Relaxed structures from a DFT study of these cases:
- interstitial S in RuAl (Pm-3m)
- S on Ru's site in RuAl (Pm-3m)
- S on Al's site in RuAl (Pm-3m)

They can include metastable forms and reference structures, such as a clean host or a free molecule. Learned potentials proposed many of the starting structures, and made any amorphous part.

A periodic cell (Al108Ru108S), relaxed in r2SCAN:
217
Lattice="8.9509 8.9509 8.9509 -8.9509 8.9509 -8.9509 -8.9509 -8.9509 8.9509" pbc="T T T"
Ru -8.951 5.994 -5.977
Ru -8.951 8.878 -5.895
Al -7.423 7.438 -4.454
Al -7.39 10.443 -4.467
Ru -11.93 5.968 -2.984
Ru -8.951 5.97 -2.987
Ru -5.972 5.968 -2.984
Ru -5.947 8.95 -2.973
Ru -5.947 11.936 -2.973
Al -13.389 4.503 -1.519
Al -10.429 4.485 -1.502
Al -7.473 4.485 -1.502
Al -4.513 4.503 -1.519
Al -1.527 4.497 -1.513
Al -1.483 7.449 -1.478
Al -7.468 7.473 -1.502
Al -4.475 7.461 -1.49
Al -4.464 10.443 -1.485
Al -1.485 10.443 -1.481
Al -1.483 13.436 -1.478
Ru -14.831 3.035 -0.051
Ru -3.071 3.035 -0.051
Ru -11.9 3 -0.016
Ru -8.951 2.987 -0.003
Ru -6.001 3 -0.016
Ru 0 5.94 0.01
Ru -11.917 5.982 -0.004
Ru -8.951 5.977 -0.003
Ru -5.985 5.982 -0.004
Ru -3.004 5.978 -0.001
Ru -2.981 8.95 0.005
Ru 0 8.946 0.006
Ru -5.97 8.956 -0.001
Ru -5.97 11.93 -0.001
Ru -2.981 11.936 0.005
Ru 0 11.94 0.006
Ru 0 14.945 0.01
Al -15.798 1.492 1.492
Al -13.277 1.492 1.492
Al -10.431 1.492 1.492
Al -7.471 1.492 1.492
Al -4.625 1.492 1.492
Al -2.104 1.492 1.492
S 0 1.492 1.492
Al -13.382 4.498 1.492
Al -10.432 4.487 1.492
Al -7.47 4.487 1.492
Al -4.519 4.498 1.492
Al -1.561 4.484 1.492
Al -1.49 7.449 1.492
Al 1.49 7.449 1.492
Al -7.466 7.47 1.492
Al -4.487 7.466 1.492
Al -4.475 10.443 1.492
Al -1.489 10.443 1.492
Al 1.489 10.443 1.492
Al -1.49 13.436 1.492
Al 1.49 13.436 1.492
Ru -14.831 -0.051 3.035
Ru -3.071 -0.051 3.035
Ru -11.9 -0.016 3
Ru -8.951 -0.003 2.987
Ru -6.001 -0.016 3
Ru -14.831 3.035 3.035
Ru -11.9 3 3
Ru -8.951 2.987 2.987
Ru -6.001 3 3
Ru -3.071 3.035 3.035
Ru 0 5.94 2.974
Ru -11.917 5.982 2.988
Ru -8.951 5.977 2.986
Ru -5.985 5.982 2.988
Ru -3.004 5.978 2.985
Ru -2.981 8.95 2.979
Ru 0 8.946 2.978
Ru -5.97 8.956 2.985
Ru -5.97 11.93 2.985
Ru -2.981 11.936 2.979
Ru 0 11.94 2.978
Ru 0 3.056 3.056
Al -13.389 -1.519 4.503
Al -10.429 -1.502 4.485
Al -7.473 -1.502 4.485
Al -4.513 -1.519 4.503
Al -1.527 -1.513 4.497
Al -13.382 1.492 4.498
Al -10.432 1.492 4.487
Al -7.47 1.492 4.487
Al -4.519 1.492 4.498
Al -1.561 1.492 4.484
Al -13.389 4.503 4.503
Al -10.429 4.485 4.485
Al -7.473 4.485 4.485
Al -4.513 4.503 4.503
Al -1.527 4.497 4.497
Al 1.527 4.497 4.497
Al -1.483 7.449 4.462
Al 1.483 7.449 4.462
Al -7.468 7.473 4.486
Al -4.475 7.461 4.474
Al 4.475 7.461 4.474
Al -4.464 10.443 4.469
Al -1.485 10.443 4.464
Al 1.485 10.443 4.464
Al 4.464 10.443 4.469
Al -1.483 13.436 4.462
Al 1.483 13.436 4.462
Al 4.475 13.425 4.474
Ru 0 0.01 5.94
Ru 0 2.974 5.94
Ru -8.951 -5.977 5.994
Ru -11.93 -2.984 5.968
Ru -8.951 -2.987 5.97
Ru -5.972 -2.984 5.968
Ru -11.917 -0.004 5.982
Ru -8.951 -0.003 5.977
Ru -5.985 -0.004 5.982
Ru -3.004 -0.001 5.978
Ru -11.917 2.988 5.982
Ru -8.951 2.986 5.977
Ru -5.985 2.988 5.982
Ru -3.004 2.985 5.978
Ru -11.93 5.968 5.968
Ru -8.951 5.97 5.97
Ru -5.972 5.968 5.968
Ru -2.979 5.967 5.967
Ru 0 5.964 5.964
Ru 2.979 5.967 5.967
Ru -5.947 8.95 5.957
Ru -2.966 8.947 5.952
Ru 0 8.948 5.957
Ru 2.966 8.947 5.952
Ru 5.947 8.95 5.957
Ru -5.947 11.936 5.957
Ru -2.966 11.939 5.952
Ru 0 11.937 5.957
Ru 2.966 11.939 5.952
Ru 5.947 11.936 5.957
Al -7.423 -4.454 7.438
Al -1.483 -1.478 7.449
Al -1.49 1.492 7.449
Al 1.49 1.492 7.449
Al -1.483 4.462 7.449
Al 1.483 4.462 7.449
Al -7.423 7.438 7.438
Al -4.438 7.431 7.431
Al -1.478 7.449 7.449
Al 1.478 7.449 7.449
Al 4.438 7.431 7.431
Al 7.423 7.438 7.438
Al -4.431 10.443 7.436
Al -1.481 10.443 7.448
Al 1.481 10.443 7.448
Al 4.431 10.443 7.436
Al -7.468 -1.502 7.473
Al -4.475 -1.49 7.461
Al -7.466 1.492 7.47
Al -4.487 1.492 7.466
Al -7.468 4.486 7.473
Al -4.475 4.474 7.461
Al 4.475 4.474 7.461
Al -7.39 10.443 7.451
Al 7.39 10.443 7.451
Ru -8.951 -5.895 8.878
Ru -5.947 -2.973 8.95
Ru -2.981 0.005 8.95
Ru 0 0.006 8.946
Ru -2.981 2.979 8.95
Ru 0 2.978 8.946
Ru -5.947 5.957 8.95
Ru -2.966 5.952 8.947
Ru 0 5.957 8.948
Ru 2.966 5.952 8.947
Ru 5.947 5.957 8.95
Ru -8.951 8.878 8.878
Ru -5.88 8.9 8.9
Ru -2.95 8.935 8.935
Ru 0 8.947 8.947
Ru 2.95 8.935 8.935
Ru 5.88 8.9 8.9
Ru -5.97 -0.001 8.956
Ru -5.97 2.985 8.956
Al -7.39 -4.467 10.443
Al -4.464 -1.485 10.443
Al -1.485 -1.481 10.443
Al -4.475 1.492 10.443
Al -1.489 1.492 10.443
Al 1.489 1.492 10.443
Al -4.464 4.469 10.443
Al -1.485 4.464 10.443
Al 1.485 4.464 10.443
Al 4.464 4.469 10.443
Al -4.431 7.436 10.443
Al -1.481 7.448 10.443
Al 1.481 7.448 10.443
Al 4.431 7.436 10.443
Al -7.39 7.451 10.443
Al 7.39 7.451 10.443
Ru -5.947 -2.973 11.936
Ru -5.97 -0.001 11.93
Ru -2.981 0.005 11.936
Ru 0 0.006 11.94
Ru -5.97 2.985 11.93
Ru -2.981 2.979 11.936
Ru 0 2.978 11.94
Ru -5.947 5.957 11.936
Ru -2.966 5.952 11.939
Ru 0 5.957 11.937
Ru 2.966 5.952 11.939
Ru 5.947 5.957 11.936
Al -1.483 -1.478 13.436
Al -1.49 1.492 13.436
Al 1.49 1.492 13.436
Al -1.483 4.462 13.436
Al 1.483 4.462 13.436
Al 4.475 4.474 13.425
Ru 0 0.01 14.945

A periodic cell (Al108Ru107S), relaxed in r2SCAN:
216
Lattice="8.9509 8.9509 8.9509 -8.9509 8.9509 -8.9509 -8.9509 -8.9509 8.9509" pbc="T T T"
Ru -5.952 8.943 -5.952
Ru -5.931 5.941 -5.931
Al -4.465 4.472 -4.465
Al -7.467 7.461 -4.489
Al -4.456 7.459 -4.456
Al -4.457 10.43 -4.457
Ru -11.935 2.979 -2.981
Ru -2.996 3.003 -2.996
Ru -8.952 5.969 -2.993
Ru -5.972 5.97 -2.984
Ru -2.971 5.96 -2.971
Ru -5.968 8.948 -2.979
Ru -2.97 8.946 -2.97
Ru -2.979 11.93 -2.979
Al -10.441 4.477 -1.496
Al -7.465 4.478 -1.496
Al -4.483 4.476 -1.489
Al -1.475 4.451 -1.475
Al -1.477 7.447 -1.477
Al -7.469 7.465 -1.499
Al -4.474 7.455 -1.49
Al -4.475 10.439 -1.492
Al -1.482 10.446 -1.482
Al -1.5 13.418 -1.5
Ru -15.049 0.033 0.033
Ru -11.969 0.007 0.007
Ru -8.947 0.003 0.003
Ru -5.957 0.004 0.004
Ru -3.012 0.003 0.003
Ru 0.033 2.852 0.033
Ru -11.93 2.983 -0.003
Ru -8.951 2.984 -0.002
Ru -5.978 2.988 -0.002
Ru -2.987 2.961 -0.006
Ru 0.007 5.933 0.007
Ru -8.952 5.969 -0.002
Ru -5.973 5.97 -0.003
Ru -2.982 5.958 -0.001
Ru -5.967 8.949 0
Ru -2.982 8.949 -0.001
Ru 0.003 8.955 0.003
Ru -2.988 11.93 -0.001
Ru 0.004 11.945 0.004
Ru 0.003 14.89 0.003
S 0.328 0.328 0.328
Al -13.425 1.502 1.502
Al -10.445 1.49 1.49
Al -7.458 1.491 1.491
Al -4.495 1.513 1.513
Al -10.443 4.476 1.488
Al -7.463 4.476 1.489
Al -4.479 4.473 1.482
Al -1.49 4.462 1.484
Al 1.502 4.477 1.502
Al -7.464 7.462 1.494
Al -4.473 7.455 1.486
Al -1.486 7.452 1.482
Al 1.49 7.456 1.49
Al -4.475 10.44 1.488
Al -1.489 10.445 1.486
Al 1.491 10.444 1.491
Al -1.511 13.413 1.503
Al 1.513 13.407 1.513
Al -1.612 1.577 1.577
Al 1.577 16.29 1.577
Al 1.678 1.678 1.678
Ru 0.033 0.033 2.852
Ru -11.935 -2.981 2.979
Ru -2.996 -2.996 3.003
Ru -11.93 -0.003 2.983
Ru -8.951 -0.002 2.984
Ru -5.978 -0.002 2.988
Ru -2.987 -0.006 2.961
Ru -11.928 2.988 2.988
Ru -8.952 2.984 2.984
Ru -5.976 2.991 2.991
Ru -3.01 3.02 3.02
Ru -0.008 2.999 2.999
Ru -8.952 5.963 2.979
Ru -5.965 5.963 2.976
Ru -2.981 5.967 2.979
Ru -0.003 5.971 2.983
Ru 2.988 5.974 2.988
Ru -5.963 8.949 2.973
Ru -2.981 8.948 2.978
Ru 2.984 8.95 2.984
Ru -0.002 8.951 2.984
Ru -2.988 11.927 2.986
Ru -0.002 11.924 2.988
Ru 2.991 11.926 2.991
Ru -0.006 14.915 2.961
Ru 3.057 3.057 3.057
Al -4.465 -4.465 4.472
Al -10.441 -1.496 4.477
Al -7.465 -1.496 4.478
Al -4.483 -1.489 4.476
Al -1.475 -1.475 4.451
Al -10.443 1.488 4.476
Al -7.463 1.489 4.476
Al -4.479 1.482 4.473
Al -1.49 1.484 4.462
Al 1.502 1.502 4.477
Al -10.437 4.479 4.479
Al -7.466 4.482 4.482
Al -4.479 4.486 4.486
Al -1.492 4.495 4.495
Al 1.479 4.494 4.494
Al 4.507 4.507 4.507
Al -7.448 7.44 4.462
Al -4.475 7.462 4.467
Al -1.496 7.46 4.477
Al 1.488 7.459 4.476
Al 4.479 7.465 4.479
Al -4.478 10.433 4.472
Al -1.496 10.437 4.478
Al 1.489 10.439 4.476
Al 4.482 10.436 4.482
Al -1.489 13.418 4.476
Al 1.482 13.423 4.473
Ru -5.931 -5.931 5.941
Ru 0.007 0.007 5.933
Ru -8.952 -2.993 5.969
Ru -5.972 -2.984 5.97
Ru -2.971 -2.971 5.96
Ru -8.952 -0.002 5.969
Ru -5.973 -0.003 5.97
Ru -2.982 -0.001 5.958
Ru -8.952 2.979 5.963
Ru -5.965 2.976 5.963
Ru -2.981 2.979 5.967
Ru -0.003 2.983 5.971
Ru 2.988 2.988 5.974
Ru -8.954 5.982 5.982
Ru -5.948 5.955 5.955
Ru -2.991 5.979 5.979
Ru -0.005 5.981 5.981
Ru 2.979 5.972 5.972
Ru 5.966 5.966 5.966
Ru -5.99 8.945 5.964
Ru -2.993 8.949 5.969
Ru -0.002 8.95 5.969
Ru 5.982 8.947 5.982
Ru 2.979 8.95 5.963
Ru -0.003 11.928 5.97
Ru 2.976 11.937 5.963
Al -1.477 -1.477 7.447
Al -7.448 4.462 7.44
Al -7.421 7.403 7.403
Al 7.432 7.432 7.432
Al 4.462 10.454 7.44
Al 7.403 10.48 7.403
Al -7.467 -4.489 7.461
Al -4.456 -4.456 7.459
Al -7.469 -1.499 7.465
Al -4.474 -1.49 7.455
Al -7.464 1.494 7.462
Al -4.473 1.486 7.455
Al -1.486 1.482 7.452
Al 1.49 1.49 7.456
Al -4.475 4.467 7.462
Al -1.496 4.477 7.46
Al 1.488 4.476 7.459
Al 4.479 4.479 7.465
Al -4.5 7.476 7.476
Al -1.504 7.474 7.474
Al 1.496 7.469 7.469
Al 4.467 7.451 7.451
Al -4.489 10.435 7.461
Al -1.499 10.432 7.465
Al 1.494 10.437 7.462
Ru -5.952 -5.952 8.943
Ru -5.968 -2.979 8.948
Ru -2.97 -2.97 8.946
Ru -5.967 0 8.949
Ru -2.982 -0.001 8.949
Ru -5.963 2.973 8.949
Ru -2.981 2.978 8.948
Ru 2.984 2.984 8.95
Ru -5.99 5.964 8.945
Ru -2.993 5.969 8.949
Ru -0.002 5.969 8.95
Ru 5.982 5.982 8.947
Ru 0.003 0.003 8.955
Ru -0.002 2.984 8.951
Ru 2.979 5.963 8.95
Al -4.457 -4.457 10.43
Al -4.475 -1.492 10.439
Al -1.482 -1.482 10.446
Al -4.475 1.488 10.44
Al -1.489 1.486 10.445
Al 1.491 1.491 10.444
Al -4.478 4.472 10.433
Al -1.496 4.478 10.437
Al 1.489 4.476 10.439
Al 4.482 4.482 10.436
Al -4.489 7.461 10.435
Al -1.499 7.465 10.432
Al 1.494 7.462 10.437
Al 4.462 7.44 10.454
Al 7.403 7.403 10.48
Ru -2.979 -2.979 11.93
Ru -2.988 -0.001 11.93
Ru 0.004 0.004 11.945
Ru -2.988 2.986 11.927
Ru -0.002 2.988 11.924
Ru 2.991 2.991 11.926
Ru -0.003 5.97 11.928
Ru 2.976 5.963 11.937
Al -1.5 -1.5 13.418
Al -1.511 1.503 13.413
Al 1.513 1.513 13.407
Al -1.489 4.476 13.418
Al 1.482 4.473 13.423
Ru 0.003 0.003 14.89
Ru -0.006 2.961 14.915
Al 1.577 1.577 16.29

A periodic cell (Al107Ru108S), relaxed in r2SCAN:
216
Lattice="8.9509 8.9509 8.9509 -8.9509 8.9509 -8.9509 -8.9509 -8.9509 8.9509" pbc="T T T"
Ru -8.961 5.97 -5.957
Ru -5.957 5.97 -5.957
Ru -6.036 9.019 -6.036
Al -10.447 4.471 -4.471
Al -7.459 4.476 -4.476
Al -4.471 4.471 -4.471
Al -7.459 7.472 -4.488
Al -4.487 7.471 -4.487
Al -4.488 10.443 -4.488
Ru -11.939 2.982 -2.98
Ru -8.95 2.982 -2.984
Ru -5.969 2.982 -2.984
Ru -2.98 2.982 -2.98
Ru -8.949 5.971 -2.988
Ru -5.969 5.971 -2.988
Ru -2.984 5.967 -2.984
Ru -5.957 8.941 -2.986
Ru -2.988 8.952 -2.988
Ru -2.988 11.933 -2.988
Al -13.439 1.492 -1.479
Al -10.443 1.492 -1.492
Al -7.459 1.492 -1.488
Al -4.475 1.492 -1.492
Al -1.479 1.492 -1.479
Al -10.439 4.48 -1.496
Al -7.459 4.476 -1.492
Al -4.48 4.48 -1.496
Al -1.48 4.464 -1.48
Al -7.459 7.459 -1.492
Al -4.471 7.455 -1.488
Al -1.496 7.463 -1.496
Al -4.476 10.443 -1.492
Al -1.492 10.443 -1.492
Al -1.496 13.422 -1.496
Ru -8.953 0 0
Ru -5.966 0 0
Ru -11.937 2.993 -0.01
Ru -8.953 2.984 0
Ru -5.966 2.984 0
Ru -2.981 2.993 -0.01
Ru -8.95 5.967 0.001
Ru -5.969 5.967 0.001
Ru -2.98 5.963 0.001
Ru -0.01 5.965 -0.01
Ru 0 8.949 0
Ru -5.967 8.95 -0.002
Ru -2.984 8.952 0.001
Ru -2.984 11.933 0.001
Ru 0 11.936 0
Ru -0.01 14.921 -0.01
Ru -14.987 0.068 0.068
Ru 0.068 0.068 0.068
Ru 0.068 2.915 0.068
Al -13.439 -1.479 1.492
Al -10.443 -1.492 1.492
Al -7.459 -1.488 1.492
Al -4.475 -1.492 1.492
Al -1.479 -1.479 1.492
Al -13.31 1.492 1.492
Al -10.443 1.492 1.492
Al -7.459 1.492 1.492
Al -4.475 1.492 1.492
Al -1.608 1.492 1.492
S 1.492 1.492 1.492
Al -10.443 4.475 1.492
Al -7.459 4.472 1.492
Al -4.475 4.475 1.492
Al -1.479 4.463 1.492
Al 1.492 4.592 1.492
Al -7.459 7.462 1.492
Al -4.475 7.459 1.492
Al -1.492 7.459 1.492
Al 1.492 7.458 1.492
Al -4.479 10.443 1.492
Al -1.488 10.443 1.492
Al 1.492 10.443 1.492
Al -1.492 13.427 1.492
Al 1.492 13.427 1.492
Al 1.492 16.293 1.492
Ru 0.068 0.068 2.915
Ru 0.068 2.915 2.915
Ru 2.915 2.915 2.915
Ru -11.939 -2.98 2.982
Ru -8.95 -2.984 2.982
Ru -5.969 -2.984 2.982
Ru -2.98 -2.98 2.982
Ru -11.937 -0.01 2.993
Ru -8.953 0 2.984
Ru -5.966 0 2.984
Ru -2.981 -0.01 2.993
Ru -11.937 2.993 2.993
Ru -8.953 2.984 2.984
Ru -5.966 2.984 2.984
Ru -2.981 2.993 2.993
Ru -8.95 5.967 2.982
Ru -5.969 5.967 2.982
Ru -2.98 5.963 2.982
Ru -0.01 5.965 2.993
Ru 2.993 5.965 2.993
Ru 0 8.949 2.984
Ru 2.984 8.949 2.984
Ru -5.967 8.95 2.985
Ru -2.984 8.952 2.982
Ru -2.984 11.933 2.982
Ru 0 11.936 2.984
Ru 2.984 11.936 2.984
Al -10.447 -4.471 4.471
Al -7.459 -4.476 4.476
Al -4.471 -4.471 4.471
Al -10.439 -1.496 4.48
Al -7.459 -1.492 4.476
Al -4.48 -1.496 4.48
Al -1.48 -1.48 4.464
Al -10.443 1.492 4.475
Al -7.459 1.492 4.472
Al -4.475 1.492 4.475
Al -1.479 1.492 4.463
Al -10.439 4.48 4.48
Al -7.459 4.476 4.476
Al -4.48 4.48 4.48
Al -1.48 4.464 4.464
Al 1.492 4.463 4.463
Al 4.464 4.464 4.464
Al -7.459 7.459 4.476
Al -4.471 7.455 4.471
Al -1.496 7.463 4.48
Al 1.492 7.459 4.475
Al 4.48 7.463 4.48
Al -4.476 10.443 4.476
Al -1.492 10.443 4.476
Al 1.492 10.443 4.472
Al 4.476 10.443 4.476
Al 1.492 1.492 4.592
Ru -8.961 -5.957 5.97
Ru -5.957 -5.957 5.97
Ru -8.949 -2.988 5.971
Ru -5.969 -2.988 5.971
Ru -2.984 -2.984 5.967
Ru -8.95 0.001 5.967
Ru -5.969 0.001 5.967
Ru -2.98 0.001 5.963
Ru -0.01 -0.01 5.965
Ru -8.95 2.982 5.967
Ru -5.969 2.982 5.967
Ru -2.98 2.982 5.963
Ru -0.01 2.993 5.965
Ru 2.993 2.993 5.965
Ru -8.949 5.971 5.971
Ru -5.969 5.971 5.971
Ru -2.984 5.967 5.967
Ru 0.001 5.963 5.963
Ru 2.982 5.963 5.963
Ru 5.967 5.967 5.967
Ru -5.957 8.941 5.97
Ru -2.988 8.952 5.971
Ru 0.001 8.952 5.967
Ru 2.982 8.952 5.967
Ru 5.971 8.952 5.971
Al -7.459 -4.488 7.472
Al -4.487 -4.487 7.471
Al -7.459 -1.492 7.459
Al -4.471 -1.488 7.455
Al -1.496 -1.496 7.463
Al -7.459 1.492 7.462
Al -4.475 1.492 7.459
Al -1.492 1.492 7.459
Al 1.492 1.492 7.458
Al -7.459 4.476 7.459
Al -4.471 4.471 7.455
Al -1.496 4.48 7.463
Al 1.492 4.475 7.459
Al 4.48 4.48 7.463
Al -7.459 7.472 7.472
Al -4.487 7.471 7.471
Al -1.488 7.455 7.455
Al 1.492 7.459 7.459
Al 4.471 7.455 7.455
Al 7.471 7.471 7.471
Ru -5.957 -2.986 8.941
Ru 0 0 8.949
Ru 0 2.984 8.949
Ru 2.984 2.984 8.949
Ru -5.957 5.97 8.941
Ru -2.986 8.941 8.941
Ru 5.97 8.941 8.941
Ru -6.036 -6.036 9.019
Ru -2.988 -2.988 8.952
Ru -5.967 -0.002 8.95
Ru -2.984 0.001 8.952
Ru -5.967 2.985 8.95
Ru -2.984 2.982 8.952
Ru -2.988 5.971 8.952
Ru 0.001 5.967 8.952
Ru 2.982 5.967 8.952
Ru 5.971 5.971 8.952
Al -4.488 -4.488 10.443
Al -4.476 -1.492 10.443
Al -1.492 -1.492 10.443
Al -4.479 1.492 10.443
Al -1.488 1.492 10.443
Al 1.492 1.492 10.443
Al -4.476 4.476 10.443
Al -1.492 4.476 10.443
Al 1.492 4.472 10.443
Al 4.476 4.476 10.443
Ru -2.988 -2.988 11.933
Ru -2.984 0.001 11.933
Ru 0 0 11.936
Ru -2.984 2.982 11.933
Ru 0 2.984 11.936
Ru 2.984 2.984 11.936
Al -1.496 -1.496 13.422
Al -1.492 1.492 13.427
Al 1.492 1.492 13.427
Ru -0.01 -0.01 14.921
Al 1.492 1.492 16.293
